Relaxed crystal structures

Cs2CrCl4 (Cmce), relaxed in PBE:
{"group": "Cmce", "cell": {"a": 16.649, "b": 7.495, "c": 7.495}, "sites": [["Cr", "4a", 0, 0, 0], ["Cs", "8d", 0.3597, 0, 0], ["Cl", "8d", 0.1454, 0, 0], ["Cl", "8f", 0, 0.2266, 0.2266]]}

Cs2MnVCl6 (Fm-3m), relaxed in PBE:
{"group": "Fm-3m", "cell": {"a": 10.205}, "sites": [["Cs", "8c", 0.25, 0.25, 0.25], ["V", "4a", 0, 0, 0], ["Mn", "4b", 0.5, 0.5, 0.5], ["Cl", "24e", 0.2478, 0, 0]]}

Cs2NiVCl6 (I4/mmm), relaxed in PBE:
{"group": "I4/mmm", "cell": {"a": 7.219, "c": 9.871}, "sites": [["Cs", "4d", 0, 0.5, 0.25], ["Ni", "2a", 0, 0, 0], ["V", "2b", 0, 0, 0.5], ["Cl", "4e", 0, 0, 0.2411], ["Cl", "8h", 0.2605, 0.2605, 0]]}

Cs2PbVCl6 (Fm-3m), relaxed in PBE:
{"group": "Fm-3m", "cell": {"a": 10.766}, "sites": [["Cs", "8c", 0.25, 0.25, 0.25], ["V", "4a", 0, 0, 0], ["Pb", "4b", 0.5, 0.5, 0.5], ["Cl", "24e", 0.2326, 0, 0]]}

Cs2MnCl6 (Fm-3m), relaxed in PBE:
{"group": "Fm-3m", "cell": {"a": 10.519}, "sites": [["Cs", "8c", 0.25, 0.25, 0.25], ["Mn", "4a", 0, 0, 0], ["Cl", "24e", 0.218, 0, 0]]}

CsNiCrCl6 (F-43m), relaxed in PBE:
{"group": "F-43m", "cell": {"a": 9.715}, "sites": [["Cs", "4c", 0.25, 0.25, 0.25], ["Cr", "4a", 0, 0, 0], ["Ni", "4b", 0.5, 0.5, 0.5], ["Cl", "24f", 0.2478, 0, 0]]}

CrCl3 (Pm-3m), relaxed in PBE:
{"group": "Pm-3m", "cell": {"a": 4.708}, "sites": [["Cr", "1a", 0, 0, 0], ["Cl", "3d", 0.5, 0, 0]]}

CsCr2Br7 (Fdd2), relaxed in PBE:
{"group": "Fdd2", "cell": {"a": 8.259, "b": 23.935, "c": 12.851}, "sites": [["Cs", "8a", 0, 0, 0.6667], ["Cr", "16b", -0.0181, 0.0682, 0.0239], ["Br", "8a", 0, 0, 0.1726], ["Br", "16b", 0.2037, 0.0046, 0.9429], ["Br", "16b", -0.0281, 0.1244, 0.8514], ["Br", "16b", 0.7715, 0.1213, 0.1041]]}

Cs2CrI2Cl2 (Cmce), relaxed in PBE:
{"group": "Cmce", "cell": {"a": 18.3, "b": 7.874, "c": 7.874}, "sites": [["Cr", "4a", 0, 0, 0], ["Cs", "8d", 0.3733, 0, 0], ["I", "8d", 0.1523, 0, 0], ["Cl", "8f", 0, 0.2129, 0.2129]]}

Cs2CrCl4 (I41md), relaxed in PBE:
{"group": "I4_1md", "cell": {"a": 9.876, "c": 10.071}, "sites": [["Cr", "4a", 0, 0, 0], ["Cl", "8b", 0, 0.1639, 0.1776], ["Cl", "8b", 0, 0.1829, 0.8451], ["Cs", "8b", 0, 0.2049, 0.5213]]}

Cs2CrBr2Cl2 (Cmce), relaxed in PBE:
{"group": "Cmce", "cell": {"a": 17.375, "b": 7.613, "c": 7.613}, "sites": [["Cr", "4a", 0, 0, 0], ["Cs", "8d", 0.3649, 0, 0], ["Br", "8d", 0.1485, 0, 0], ["Cl", "8f", 0, 0.2218, 0.2218]]}
